Relaxed structures: Fd-3m ZnCr2O4(100) on Fd-3m Si(100)

2 cells of ZnCr2O4(100) on 5 of Si(100), with [001] along [01-3]; the film is strained by +4.2% and +2.9% in the plane and −4.4% along its normal. The learned potential PET-MAD placed the film on the substrate, for up to three pairs of terminations. DFT then relaxed up to 6 Å on each side of the interface, with the rest of the substrate held and the rest of the film rigid, and the same atoms of each slab alone.

The interface (36 Cr, 10 H, 72 O, 85 Si and 18 Zn atoms), relaxed in r2SCAN+rVV10:
221
Lattice="3.8403 7.6806 0 -7.6806 3.8403 0 0 0 56" pbc="T T F"
H -1.918 1.659 6.742
H -5.758 5.5 6.742
H -1.918 5.5 6.742
H 1.923 5.5 6.742
H -1.918 9.34 6.742
H -5.766 3.691 7.892
H -1.926 3.691 7.892
H -5.766 7.531 7.892
H -1.926 7.531 7.892
H 1.915 7.531 7.892
Si -1.92 2.223 8.115
Si -5.761 6.063 8.115
Si -1.92 6.063 8.115
Si 1.92 6.063 8.115
Si -1.92 9.904 8.115
Si -0.001 1.895 9.406
Si -3.842 5.736 9.406
Si -0.001 5.736 9.406
Si -3.842 9.576 9.406
Si -0.001 9.576 9.406
Si -3.84 3.818 10.763
Si 0 3.818 10.763
Si -3.84 7.658 10.763
Si 0 7.658 10.763
Si -3.84 11.498 10.763
Si -5.761 3.842 12.119
Si -1.921 3.842 12.119
Si 1.92 3.842 12.119
Si -1.921 7.683 12.119
Si 1.92 7.683 12.119
Si -1.92 1.92 13.474
Si -5.76 5.76 13.474
Si -1.92 5.76 13.474
Si 1.92 5.76 13.474
Si -1.92 9.601 13.474
Si -3.84 1.92 14.831
Si 0 1.92 14.831
Si -3.84 5.76 14.831
Si 0 5.76 14.831
Si -3.84 9.601 14.831
Si 0 0 16.189
Si -3.84 3.84 16.189
Si 0 3.84 16.189
Si -3.84 7.681 16.189
Si 0 7.681 16.189
Si -5.76 3.84 17.547
Si -1.92 3.84 17.547
Si 1.92 3.84 17.547
Si -1.92 7.681 17.547
Si 1.92 7.681 17.547
Si -1.92 1.92 18.905
Si -5.76 5.76 18.905
Si -1.92 5.76 18.905
Si 1.92 5.76 18.905
Si -1.92 9.601 18.905
Si -3.84 1.92 20.262
Si 0 1.92 20.262
Si -3.84 5.76 20.262
Si 0 5.76 20.262
Si -3.84 9.601 20.262
Si 0 0 21.62
Si -3.84 3.84 21.62
Si 0 3.84 21.62
Si -3.84 7.681 21.62
Si 0 7.681 21.62
Si -5.76 3.84 22.978
Si -1.92 3.84 22.978
Si 1.92 3.84 22.978
Si -1.92 7.681 22.978
Si 1.92 7.681 22.978
Si -1.92 1.92 24.336
Si -5.76 5.76 24.336
Si -1.92 5.76 24.336
Si 1.92 5.76 24.336
Si -1.92 9.601 24.336
Si -0.003 5.698 25.639
Si 0.018 1.852 25.688
Si -3.855 2.017 25.698
Si -3.862 5.779 25.697
Si -3.828 9.628 25.754
Si -0.025 7.675 26.852
Si -0.052 3.768 26.989
Si -3.859 7.673 27.076
Si -7.604 3.859 27.197
Si -3.856 3.936 27.155
Si -1.839 7.476 28.291
Si 1.812 7.763 28.283
Si 1.829 3.867 28.35
Si -1.886 3.851 28.467
Si -5.698 3.884 28.712
Si 1.323 5.858 29.516
Si -1.216 9.36 29.544
Si -2.679 1.961 29.644
Si -1.059 5.609 29.817
Si -5.901 6.009 29.96
O 0.365 2.013 30.801
O 2.241 6.184 30.868
O -4.712 6.67 30.906
Cr -2.781 6.991 30.859
Cr 2.954 8.075 30.853
O -1.675 8.611 30.955
Zn -2.947 2.572 31.948
Zn -4.99 8.512 32.03
Cr -0.753 5.41 32.712
O -2.484 6.481 32.74
O -0.537 0.506 32.778
Cr 0.291 2.386 32.803
O -1.483 3.455 32.832
O 0.984 4.276 32.831
O 0.027 7.207 32.848
O -4.66 2.48 32.909
Cr -1.573 8.297 32.87
O -3.394 9.227 32.896
Cr -6.468 3.451 32.968
O -5.754 5.197 32.999
Zn -4.084 5.8 33.781
Zn 1.62 7.663 33.824
O -0.663 5.166 34.743
O -2.68 1.666 34.848
O 0.17 2.62 34.77
Cr -1.657 3.424 34.806
Cr 1.18 4.37 34.811
O -4.624 7.424 34.848
O -1.711 8.402 34.832
Cr -3.579 9.143 34.845
Cr -4.517 2.472 34.857
O -6.404 3.216 34.851
O -3.501 4.218 34.865
O 2.241 6.097 34.859
Zn -6.947 4.885 35.83
Zn -1.175 6.758 35.802
Cr -2.623 1.492 36.833
O -4.392 2.532 36.79
O -1.813 3.335 36.791
Cr -3.582 4.372 36.833
O 1.368 4.452 36.79
Cr 2.179 6.293 36.833
Cr -4.543 7.252 36.833
O -3.733 9.095 36.791
O -0.853 0.455 36.875
O -5.352 5.411 36.875
O -2.773 6.216 36.875
O 0.409 7.331 36.875
Zn -0.222 3.894 37.833
Zn -2.142 9.655 37.833
Cr -0.702 0.533 38.827
O -2.535 1.338 38.782
O -3.671 4.527 38.782
Cr -5.502 5.334 38.828
Cr -2.622 6.294 38.827
O 2.09 6.447 38.782
O -4.455 7.098 38.782
Cr 0.259 7.254 38.828
O 0.345 2.298 38.873
O -6.551 3.568 38.873
O -0.79 5.488 38.873
O -1.575 8.058 38.873
Zn -3.102 2.933 39.822
Zn -5.022 8.693 39.822
O -0.552 0.611 40.779
Cr 0.258 2.452 40.822
Cr -6.463 3.412 40.822
O -5.653 5.255 40.78
Cr -0.703 5.332 40.822
O -2.472 6.372 40.779
O 0.107 7.175 40.78
Cr -1.662 8.213 40.822
O -4.693 2.375 40.864
O -1.511 3.49 40.864
O 1.068 4.295 40.864
O -3.432 9.251 40.864
Zn -4.062 5.814 41.822
Zn 1.698 7.734 41.822
Cr -4.542 2.454 42.816
O 0.17 2.607 42.771
O -6.375 3.258 42.771
Cr -1.661 3.414 42.817
Cr 1.218 4.374 42.816
O -0.614 5.178 42.771
O -1.751 8.367 42.771
Cr -3.582 9.174 42.817
O -2.71 1.647 42.862
O -3.495 4.218 42.862
O 2.265 6.138 42.862
O -4.631 7.408 42.862
Zn -7.01 4.829 43.813
Zn -1.25 6.749 43.813
O -5.325 5.355 44.734
O 0.436 7.275 44.734
Cr -2.608 1.478 44.807
O -4.375 2.535 44.764
O -1.835 3.355 44.774
Cr -3.554 4.381 44.813
O 1.386 4.455 44.764
Cr 2.206 6.301 44.813
Cr -4.528 7.239 44.807
O -3.755 9.116 44.774
O -0.893 0.46 44.934
O -2.813 6.22 44.934
Zn -0.271 4.012 45.789
Zn -2.191 9.773 45.789
Cr -5.615 5.263 46.599
Cr 0.145 7.184 46.599
O -4.612 7 46.735
O 1.148 8.92 46.735
O 0.357 2.371 46.754
O -6.579 3.659 46.844
O -3.725 4.486 46.844
O -0.818 5.58 46.844
O 2.035 6.406 46.844
O -1.563 8.131 46.754
Cr -0.735 0.502 47.005
Cr -2.655 6.262 47.005
Zn -3.641 2.709 47.688
Zn 2.119 4.629 47.688
Cr 0.16 2.595 48.67
Cr -1.76 8.356 48.67
O -0.8 1.136 48.789
O -2.72 6.897 48.789
O 1.15 3.94 49.124
O -0.77 9.7 49.124

The strained slab of Fd-3m ZnCr2O4(100) alone (36 Cr, 72 O and 18 Zn atoms), relaxed in r2SCAN+rVV10:
126
Lattice="3.8403 7.6806 0 -7.6806 3.8403 0 0 0 32" pbc="T T F"
O -3.049 4.688 6.852
O 2.712 6.607 6.852
O 0.099 1.998 7.06
O -1.821 7.758 7.06
Cr -0.983 0.627 7.238
Cr -2.904 6.387 7.238
Zn -3.155 3.39 8.17
Zn 2.605 5.31 8.17
Cr 0.375 2.41 8.913
Cr -1.545 8.171 8.913
O -4.626 2.442 8.985
O 1.134 4.362 8.985
O -0.483 0.564 9.079
Cr -6.387 3.459 9.094
O -1.388 3.483 9.051
O -5.637 5.214 9.052
Cr -0.626 5.379 9.094
O -2.403 6.324 9.079
O 0.124 7.134 9.052
O -3.309 9.244 9.051
Zn -4.087 5.773 10.056
Zn 1.674 7.693 10.056
O -2.591 1.659 11.043
Cr -4.435 2.434 10.995
O 0.312 2.635 10.956
O -6.294 3.228 10.979
Cr -1.539 3.381 10.994
O -3.409 4.173 11.033
Cr 1.325 4.354 10.995
O -0.534 5.148 10.979
O 2.352 6.094 11.033
O -4.512 7.42 11.043
O -1.608 8.395 10.956
Cr -3.459 9.142 10.994
Zn -6.847 4.88 11.99
Zn -1.087 6.8 11.99
O -0.741 0.436 13.049
Cr -2.511 1.472 13.007
O -4.281 2.512 12.964
O -1.701 3.315 12.965
Cr -3.47 4.353 13.007
O 1.48 4.432 12.964
O -5.24 5.391 13.049
O -2.661 6.196 13.049
Cr 2.29 6.273 13.007
Cr -4.431 7.233 13.007
O 0.52 7.311 13.049
O -3.622 9.075 12.965
Zn -0.111 3.874 14.007
Zn -2.031 9.635 14.007
Cr -0.59 0.514 15.001
O -2.423 1.318 14.956
O 0.457 2.278 15.047
O -6.439 3.548 15.047
O -3.559 4.507 14.956
Cr -5.39 5.314 15.002
O -0.679 5.468 15.047
Cr -2.511 6.274 15.001
O 2.201 6.427 14.956
O -4.343 7.079 14.956
Cr 0.37 7.234 15.002
O -1.463 8.039 15.047
Zn -2.991 2.913 15.996
Zn -4.911 8.674 15.996
O -0.441 0.592 16.954
O -4.581 2.356 17.038
Cr 0.37 2.433 16.996
Cr -6.351 3.393 16.997
O -1.4 3.471 17.038
O 1.179 4.276 17.038
O -5.542 5.235 16.954
Cr -0.591 5.313 16.997
O -2.361 6.352 16.954
O 0.219 7.155 16.954
Cr -1.55 8.193 16.996
O -3.32 9.231 17.038
Zn -3.951 5.795 17.996
Zn 1.81 7.715 17.996
O 0.281 2.587 18.945
O -6.263 3.239 18.945
O -0.503 5.159 18.945
O -1.639 8.348 18.945
O -2.599 1.628 19.037
Cr -4.431 2.434 18.99
Cr -1.55 3.394 18.991
O -3.383 4.198 19.036
Cr 1.33 4.354 18.99
O 2.377 6.119 19.036
O -4.519 7.388 19.037
Cr -3.47 9.155 18.991
Zn -6.898 4.809 19.987
Zn -1.138 6.729 19.987
O -4.263 2.516 20.938
O -1.724 3.336 20.948
O 1.497 4.436 20.938
O -5.213 5.335 20.908
O 0.547 7.255 20.908
O -3.644 9.096 20.948
Cr -2.496 1.459 20.981
Cr -3.443 4.361 20.988
Cr 2.318 6.281 20.988
Cr -4.417 7.219 20.981
O -0.781 0.44 21.108
O -2.701 6.201 21.108
Zn -0.159 3.993 21.963
Zn -2.079 9.753 21.963
Cr -5.504 5.244 22.773
Cr 0.257 7.164 22.773
O 0.468 2.351 22.928
O -4.501 6.98 22.909
O -1.452 8.111 22.928
O 1.26 8.9 22.909
O -6.467 3.64 23.018
O -3.613 4.466 23.018
O -0.706 5.56 23.018
O 2.147 6.387 23.018
Cr -0.623 0.482 23.179
Cr -2.543 6.243 23.179
Zn -3.529 2.689 23.862
Zn 2.231 4.609 23.862
Cr 0.272 2.576 24.844
Cr -1.648 8.336 24.844
O -0.688 1.117 24.963
O -2.609 6.877 24.963
O 1.262 3.92 25.298
O -0.659 9.681 25.298

The interface (36 Cr, 10 H, 72 O, 85 Si and 18 Zn atoms), relaxed in r2SCAN+rVV10:
221
Lattice="3.8403 7.6806 0 -7.6806 3.8403 0 0 0 56" pbc="T T F"
H -1.918 1.659 6.697
H -5.758 5.5 6.697
H -1.918 5.5 6.697
H 1.923 5.5 6.697
H -1.918 9.34 6.697
H -5.766 3.691 7.847
H -1.926 3.691 7.847
H -5.766 7.531 7.847
H -1.926 7.531 7.847
H 1.915 7.531 7.847
Si -1.92 2.223 8.07
Si -5.761 6.063 8.07
Si -1.92 6.063 8.07
Si 1.92 6.063 8.07
Si -1.92 9.904 8.07
Si -0.001 1.895 9.362
Si -3.842 5.736 9.362
Si -0.001 5.736 9.362
Si -3.842 9.576 9.362
Si -0.001 9.576 9.362
Si -3.84 3.818 10.718
Si 0 3.818 10.718
Si -3.84 7.658 10.718
Si 0 7.658 10.718
Si -3.84 11.498 10.718
Si -5.761 3.842 12.074
Si -1.921 3.842 12.074
Si 1.92 3.842 12.074
Si -1.921 7.683 12.074
Si 1.92 7.683 12.074
Si -1.92 1.92 13.429
Si -5.76 5.76 13.429
Si -1.92 5.76 13.429
Si 1.92 5.76 13.429
Si -1.92 9.601 13.429
Si -3.84 1.92 14.787
Si 0 1.92 14.787
Si -3.84 5.76 14.787
Si 0 5.76 14.787
Si -3.84 9.601 14.787
Si 0 0 16.144
Si -3.84 3.84 16.144
Si 0 3.84 16.144
Si -3.84 7.681 16.144
Si 0 7.681 16.144
Si -5.76 3.84 17.502
Si -1.92 3.84 17.502
Si 1.92 3.84 17.502
Si -1.92 7.681 17.502
Si 1.92 7.681 17.502
Si -1.92 1.92 18.86
Si -5.76 5.76 18.86
Si -1.92 5.76 18.86
Si 1.92 5.76 18.86
Si -1.92 9.601 18.86
Si -3.84 1.92 20.218
Si 0 1.92 20.218
Si -3.84 5.76 20.218
Si 0 5.76 20.218
Si -3.84 9.601 20.218
Si 0 0 21.575
Si -3.84 3.84 21.575
Si 0 3.84 21.575
Si -3.84 7.681 21.575
Si 0 7.681 21.575
Si -5.76 3.84 22.933
Si -1.92 3.84 22.933
Si 1.92 3.84 22.933
Si -1.92 7.681 22.933
Si 1.92 7.681 22.933
Si -1.92 1.92 24.291
Si -5.76 5.76 24.291
Si -1.92 5.76 24.291
Si 1.92 5.76 24.291
Si -1.92 9.601 24.291
Si -0.022 1.949 25.646
Si -3.84 5.693 25.611
Si 0.012 5.751 25.672
Si -3.831 9.649 25.659
Si 0.007 9.579 25.663
Si -3.827 7.637 26.875
Si -3.85 3.809 27.029
Si -7.64 3.92 27.046
Si 0.011 7.664 27.044
Si -0.023 3.837 27.057
Si -5.684 7.461 28.278
Si -1.978 7.659 28.321
Si -1.964 3.978 28.425
Si 1.94 7.644 28.407
Si -5.713 3.922 28.482
Si 2.488 5.573 29.422
Si -2.776 9.649 29.452
Si -1.95 1.967 29.638
Si -4.93 5.708 29.912
Si -2.419 5.908 29.881
O -3.327 1.904 30.572
O -0.721 2.233 30.715
Cr -0.926 8.164 30.812
Cr 0.9 3.35 30.902
O 2.044 5.014 30.93
O -2.513 9.346 31.055
Zn -2.445 2.907 32.067
Zn -4.081 8.858 32.134
Cr -4.833 5.441 32.704
Cr -1.843 6.275 32.726
O -0.827 8.047 32.741
O 1.044 2.49 32.762
O -2.937 4.572 32.818
O -3.689 7.128 32.847
Cr 0.092 0.71 32.897
O -5.828 3.797 32.882
O -0.041 5.573 32.856
O 2.925 6.655 32.916
Cr 0.967 7.245 32.887
O -1.847 1.329 32.956
Zn -1.424 9.809 33.72
Zn 0.515 4.039 33.892
O -2.034 6.292 34.742
O -0.111 0.597 34.812
Cr -2.856 4.447 34.809
O -4.564 5.484 34.765
Cr 2.955 6.392 34.848
Cr -3.759 7.308 34.809
O 1.194 7.356 34.842
O -2.983 9.2 34.845
Cr -1.882 1.548 34.859
O -3.632 2.565 34.85
O -1.113 3.426 34.87
O 2.183 4.517 34.866
Zn -6.134 4.935 35.8
Zn -0.455 6.829 35.803
O -1.889 1.73 36.793
Cr -3.78 2.522 36.835
Cr -0.9 3.483 36.835
O -2.794 4.276 36.792
Cr 1.98 4.443 36.835
O 2.967 6.196 36.792
O -3.809 7.491 36.793
Cr -2.82 9.244 36.835
O 0.991 2.689 36.877
O -5.673 3.315 36.877
O 0.088 5.236 36.877
O -0.929 8.45 36.877
Zn -3.302 5.882 37.835
Zn 2.459 7.802 37.835
O -3.957 2.501 38.784
Cr 1.019 2.522 38.829
Cr -5.701 3.482 38.829
O -0.724 3.505 38.783
O 1.803 4.421 38.784
Cr 0.059 5.402 38.829
Cr -0.901 8.283 38.829
O -2.644 9.266 38.783
O 0.236 0.626 38.874
O -4.918 5.381 38.875
O -1.684 6.386 38.874
O 0.843 7.301 38.875
Zn -2.341 3.002 39.824
Zn -4.261 8.763 39.824
Cr 0.06 0.602 40.824
O 1.047 2.355 40.781
O -5.729 3.65 40.782
Cr -4.741 5.404 40.824
O 0.031 5.57 40.782
Cr -1.86 6.363 40.824
Cr 1.02 7.324 40.824
O -0.874 8.116 40.781
O -1.832 1.395 40.866
O -2.849 4.609 40.866
O 2.911 6.53 40.866
O -3.753 7.156 40.866
Zn 0.538 3.962 41.824
Zn -1.382 9.723 41.824
O -0.117 0.581 42.773
Cr -1.861 1.562 42.818
Cr -2.821 4.442 42.818
O -4.564 5.426 42.773
O -2.037 6.341 42.773
Cr 2.939 6.362 42.818
Cr -3.781 7.322 42.818
O 1.196 7.346 42.773
O -3.604 2.546 42.864
O -1.077 3.46 42.864
O 2.156 4.466 42.864
O -2.997 9.221 42.864
Zn -6.179 4.918 43.777
Zn -0.419 6.838 43.777
O -1.914 1.729 44.778
Cr -3.78 2.534 44.824
O 0.978 2.688 44.804
O -5.657 3.312 44.812
Cr -0.891 3.476 44.814
O -2.769 4.278 44.78
Cr 1.981 4.454 44.824
O 0.104 5.232 44.812
O 2.991 6.198 44.78
O -3.835 7.49 44.778
O -0.943 8.449 44.804
Cr -2.811 9.236 44.814
Zn -3.377 5.864 45.804
Zn 2.384 7.784 45.804
Cr 1.078 2.486 46.721
Cr -5.735 3.509 46.737
Cr 0.025 5.429 46.737
Cr -0.842 8.247 46.721
O -3.981 2.468 46.799
O -0.643 3.538 46.761
O 1.779 4.388 46.799
O -4.994 5.278 46.85
O 0.767 7.199 46.85
O -2.563 9.299 46.761
O 0.212 0.688 46.965
O -1.708 6.448 46.965
Zn -2.306 3.014 47.96
Zn -4.226 8.775 47.96
Cr -2.845 6.001 48.636
Cr 2.916 7.921 48.636
O -2.015 1.496 48.968
O -3.936 7.256 48.968
O -2.152 4.504 49.062
O -4.073 10.264 49.062

The strained slab of Fd-3m ZnCr2O4(100) alone (36 Cr, 72 O and 18 Zn atoms), relaxed in r2SCAN+rVV10:
126
Lattice="3.8403 7.6806 0 -7.6806 3.8403 0 0 0 32" pbc="T T F"
O -0.495 3.08 6.88
O -2.417 8.85 6.881
O -3.619 2.58 7.002
O 2.143 4.492 7
Cr 1.177 3.115 7.216
Cr -0.746 8.884 7.217
Zn -2.035 2.991 7.94
Zn -3.957 8.75 7.94
O -6.349 6.161 8.946
O -0.589 8.082 8.945
O -1.539 1.311 9.043
O -2.608 4.604 9.039
O 3.151 6.523 9.039
O -3.459 7.071 9.043
O -5.553 3.703 9.088
Cr -7.333 4.384 9.084
Cr -4.515 5.341 9.055
O 0.208 5.624 9.086
Cr -1.572 6.305 9.084
Cr 1.245 7.262 9.055
Zn 0.771 4.008 9.983
Zn -1.149 9.769 9.985
O 0.136 0.529 10.981
Cr -1.607 1.533 10.987
O -3.346 2.538 11.037
O -0.817 3.395 11.037
Cr -2.558 4.394 10.996
O -4.296 5.423 10.988
O -1.784 6.29 10.98
Cr -3.527 7.294 10.987
O 1.464 7.343 10.988
O -5.267 8.298 11.037
O -2.738 9.155 11.038
Cr -4.479 10.155 10.996
Zn -5.91 4.883 12.008
Zn -0.149 6.803 12.009
O -1.623 1.691 12.967
Cr -3.515 2.483 13.009
Cr -0.635 3.444 13.009
O -2.528 4.236 12.966
O -3.543 7.451 12.967
Cr -5.435 8.244 13.009
Cr -2.555 9.205 13.009
O -4.449 9.997 12.966
O 1.257 2.65 13.051
O -5.407 3.276 13.051
O 0.353 5.196 13.051
O -0.664 8.411 13.051
Zn -3.036 5.843 14.009
Zn 2.724 7.763 14.009
O -3.692 2.462 14.958
Cr -5.436 3.442 15.003
O -0.459 3.466 14.957
O -7.179 4.427 15.049
O 2.069 4.382 14.958
O -4.652 5.341 15.049
Cr 0.325 5.363 15.003
Cr -6.396 6.323 15.003
O -1.419 6.347 15.049
O 1.108 7.261 15.049
Cr -0.636 8.243 15.003
O -2.379 9.227 14.957
Zn -2.075 2.963 15.998
Zn -3.995 8.724 15.998
O -1.567 1.356 17.04
O -5.463 3.611 16.956
Cr -7.355 4.404 16.998
O -2.584 4.57 17.04
Cr -4.475 5.364 16.998
O 0.297 5.531 16.956
O -6.369 6.156 16.955
Cr -1.595 6.324 16.998
O 3.177 6.49 17.04
O -3.487 7.117 17.04
Cr 1.285 7.285 16.998
O -0.608 8.077 16.955
Zn 0.804 3.923 17.998
Zn -1.116 9.683 17.998
O 0.149 0.541 18.947
O -4.299 5.386 18.947
O -1.771 6.302 18.947
O 1.461 7.307 18.947
Cr -1.595 1.522 18.992
O -3.339 2.506 19.038
O -0.812 3.421 19.038
Cr -2.556 4.403 18.992
Cr -3.516 7.283 18.992
O -5.259 8.267 19.038
O -2.732 9.182 19.038
Cr -4.476 10.163 18.992
Zn -5.913 4.879 19.951
Zn -0.153 6.799 19.951
O -1.649 1.69 20.952
Cr -3.514 2.495 20.998
O 1.243 2.649 20.978
O -5.391 3.272 20.986
Cr -0.625 3.437 20.988
O -2.504 4.239 20.954
O 0.369 5.192 20.986
O -3.569 7.45 20.952
Cr -5.434 8.255 20.998
O -0.677 8.409 20.978
Cr -2.545 9.197 20.988
O -4.424 9.999 20.954
Zn -3.111 5.825 21.978
Zn 2.649 7.745 21.978
Cr -5.47 3.469 22.911
O -0.377 3.499 22.935
Cr 0.291 5.389 22.911
Cr -6.337 6.287 22.895
Cr -0.576 8.207 22.895
O -2.298 9.26 22.935
O -3.716 2.429 22.973
O 2.045 4.349 22.973
O -4.728 5.239 23.024
O 1.032 7.159 23.024
O -7.203 4.489 23.139
O -1.443 6.409 23.139
Zn -2.041 2.975 24.134
Zn -3.961 8.736 24.134
Cr -2.579 5.962 24.81
Cr 3.181 7.882 24.81
O -1.75 1.456 25.142
O -3.67 7.217 25.142
O -1.887 4.465 25.236
O -3.807 10.225 25.236
